Relaxed structures: Fm-3m Al(111) on P63mc Ru7B3(0001)

7 cells of Al(111) on 1 of Ru7B3(0001), with [12-3] along [11-20]; the film is strained by +0.2% and +0.2% in the plane and +0.0% along its normal. The learned potential PET-MAD placed the film on the substrate, for up to three pairs of terminations. DFT then relaxed up to 6 Å on each side of the interface, with the rest of the substrate held and the rest of the film rigid, and the same atoms of each slab alone.

The interface (Al42B15Ru35), relaxed in r2SCAN+rVV10:
92
Lattice="7.4536 0 0 -3.7268 6.455 0 0 0 38.4" pbc="T T F"
B 2.046 1.179 7.379
B 5.413 1.178 7.38
B 3.731 4.094 7.38
Ru 0.003 1.609 7.602
Ru -2.332 5.648 7.603
Ru 2.337 5.647 7.604
Ru 3.727 0.47 8.232
Ru 2.274 2.991 8.232
Ru 5.185 2.991 8.229
Ru 0.003 4.304 8.299
B 0.001 2.462 9.469
B -1.594 5.22 9.469
B 1.595 5.223 9.469
Ru 1.399 0.806 9.761
Ru 6.054 0.808 9.76
Ru 3.728 4.838 9.763
Ru 3.724 2.15 10.565
Ru -1.411 3.486 10.66
Ru 1.411 3.488 10.66
Ru -0.001 5.93 10.661
B 2.124 1.225 11.738
B 5.33 1.225 11.737
B 3.726 4.003 11.737
Ru 0 1.571 12.167
Ru -2.366 5.67 12.167
Ru 2.366 5.67 12.167
Ru -0.001 4.305 12.945
Ru 3.729 0.555 13.006
Ru 2.344 2.947 13.006
Ru 5.107 2.949 13.006
B -0.018 2.44 14.076
B -1.605 5.248 14.079
B 1.622 5.22 14.079
Ru 1.363 0.8 14.514
Ru 6.078 0.779 14.512
Ru 3.741 4.876 14.513
Ru 3.727 2.15 15.304
Ru -1.366 3.523 15.341
Ru 1.358 3.509 15.341
Ru 0.01 5.876 15.342
B 5.31 1.187 16.45
B 2.1 1.263 16.448
B 3.773 4.005 16.447
Ru -0.023 1.608 16.789
Ru 2.344 5.627 16.784
Ru -2.319 5.67 16.79
Ru 0.002 4.302 17.637
Ru 3.689 0.548 17.704
Ru 5.133 2.922 17.702
Ru 2.36 2.986 17.701
Al 5.952 0.562 18.87
Al 1.243 1.018 18.874
Al 3.991 4.871 18.876
Al 3.73 2.152 19.69
Al -0.952 3.082 19.695
Al 1.534 4.082 19.698
Al -0.576 5.736 19.696
Al 0 0.006 21.268
Al 2.611 0.925 21.87
Al 5.355 1.803 21.872
Al 0.549 2.725 21.889
Al 3.216 3.739 21.869
Al -1.643 4.625 21.883
Al 1.103 5.569 21.883
Al 4.263 0.618 24.165
Al -0.528 1.54 24.165
Al 2.134 2.462 24.165
Al 4.796 3.385 24.165
Al 0.004 4.307 24.165
Al 2.666 5.229 24.165
Al -2.126 6.151 24.165
Al 5.86 0.311 26.462
Al 1.069 1.233 26.462
Al 3.731 2.155 26.462
Al -1.061 3.077 26.462
Al 1.601 3.999 26.462
Al 4.263 4.921 26.462
Al -0.528 5.844 26.462
Al 2.67 0.921 28.756
Al 5.332 1.843 28.756
Al 0.54 2.765 28.756
Al 3.202 3.687 28.756
Al -1.589 4.609 28.756
Al 1.073 5.532 28.756
Al -3.719 6.454 28.756
Al 4.266 0.607 31.073
Al -0.526 1.529 31.073
Al 2.136 2.451 31.073
Al 4.798 3.374 31.073
Al 0.007 4.296 31.073
Al 2.669 5.218 31.073
Al -2.123 6.14 31.073

The strained slab of Fm-3m Al(111) alone (Al42), relaxed in r2SCAN+rVV10:
42
Lattice="7.4536 0 0 -3.7268 6.455 0 0 0 25.6" pbc="T T F"
Al 5.887 0.301 7.004
Al 1.096 1.224 7.004
Al 3.758 2.146 7.004
Al -1.034 3.068 7.004
Al 1.628 3.99 7.004
Al 4.29 4.912 7.004
Al -0.502 5.834 7.004
Al 2.672 0.92 9.333
Al 5.334 1.842 9.333
Al 0.542 2.764 9.333
Al 3.204 3.687 9.333
Al -1.587 4.609 9.333
Al 1.075 5.531 9.333
Al -3.717 6.453 9.333
Al 4.266 0.619 11.651
Al -0.525 1.541 11.651
Al 2.137 2.463 11.651
Al 4.799 3.385 11.651
Al 0.007 4.307 11.651
Al 2.669 5.229 11.651
Al -2.122 6.152 11.651
Al 5.864 0.311 13.949
Al 1.072 1.233 13.949
Al 3.734 2.156 13.949
Al -1.058 3.078 13.949
Al 1.604 4 13.949
Al 4.266 4.922 13.949
Al -0.525 5.844 13.949
Al 2.673 0.921 16.243
Al 5.335 1.844 16.243
Al 0.544 2.766 16.243
Al 3.206 3.688 16.243
Al -1.586 4.61 16.243
Al 1.076 5.532 16.243
Al -3.715 6.454 16.243
Al 4.269 0.608 18.559
Al -0.522 1.53 18.559
Al 2.139 2.452 18.559
Al 4.801 3.374 18.559
Al 0.01 4.296 18.559
Al 2.672 5.218 18.559
Al -2.12 6.141 18.559

The interface (Al42B15Ru35), relaxed in r2SCAN+rVV10:
92
Lattice="7.4536 0 0 -3.7268 6.455 0 0 0 38.4" pbc="T T F"
Ru 3.722 2.145 7.265
Ru -1.298 3.55 7.337
Ru 1.302 3.549 7.337
Ru 0.004 5.793 7.338
B 2.018 1.162 7.917
B 5.436 1.162 7.911
B 3.728 4.12 7.914
Ru 0 1.593 8.591
Ru -2.344 5.653 8.591
Ru 2.346 5.654 8.593
Ru 3.727 0.63 9.477
Ru 2.413 2.906 9.479
Ru 5.037 2.905 9.477
Ru -0.006 4.303 9.495
B 0.001 2.413 10.543
B -1.639 5.246 10.549
B 1.634 5.247 10.544
Ru 1.386 0.799 10.963
Ru 6.066 0.799 10.963
Ru 3.726 4.852 10.964
Ru 3.725 2.151 11.792
Ru -1.373 3.508 11.803
Ru 1.368 3.511 11.804
Ru -0.002 5.885 11.806
B 2.113 1.219 12.917
B 5.341 1.219 12.918
B 3.729 4.015 12.919
Ru 0.002 1.598 13.314
Ru -2.339 5.651 13.316
Ru 2.34 5.655 13.313
Ru 3.728 0.536 14.13
Ru 2.33 2.958 14.129
Ru 5.126 2.959 14.131
Ru 0.002 4.303 14.124
B -0.017 2.48 15.299
B -1.566 5.235 15.303
B 1.591 5.202 15.302
Ru 1.372 0.801 15.659
Ru 6.078 0.787 15.658
Ru 3.735 4.864 15.658
Ru 1.451 3.434 16.501
Ru -1.476 3.486 16.502
Ru 0.034 5.998 16.505
Ru 3.731 2.155 16.567
B 5.252 1.105 17.567
B 2.061 1.362 17.565
B 3.878 3.996 17.567
Ru -0.063 1.66 17.961
Ru 2.325 5.568 17.964
Ru -2.251 5.683 17.962
Al -1.352 3.521 19.133
Al 1.355 3.521 19.131
Al 0.005 5.868 19.135
Al 3.73 2.152 19.166
Al 5.991 0.75 19.821
Al 1.383 0.895 19.821
Al 3.816 4.815 19.82
Al 0.007 4.308 21.641
Al 4.138 0.605 21.817
Al 2.185 2.572 21.813
Al 4.869 3.286 21.814
Al -0.431 1.567 22.071
Al 2.594 5.301 22.076
Al -2.145 6.049 22.076
Al 0.001 0.003 24.276
Al 2.663 0.925 24.276
Al 5.325 1.847 24.276
Al 0.534 2.769 24.276
Al 3.196 3.692 24.276
Al -1.596 4.614 24.276
Al 1.066 5.536 24.276
Al 5.858 0.31 26.574
Al 1.066 1.232 26.574
Al 3.728 2.155 26.574
Al -1.064 3.077 26.574
Al 1.598 3.999 26.574
Al 4.26 4.921 26.574
Al -0.531 5.843 26.574
Al 4.266 0.619 28.867
Al -0.525 1.541 28.867
Al 2.137 2.463 28.867
Al 4.799 3.385 28.867
Al 0.007 4.308 28.867
Al 2.669 5.23 28.867
Al -2.122 6.152 28.867
Al 0.012 0 31.184
Al 2.674 0.922 31.184
Al 5.336 1.844 31.184
Al 0.545 2.766 31.184
Al 3.207 3.688 31.184
Al -1.585 4.611 31.184
Al 1.077 5.533 31.184
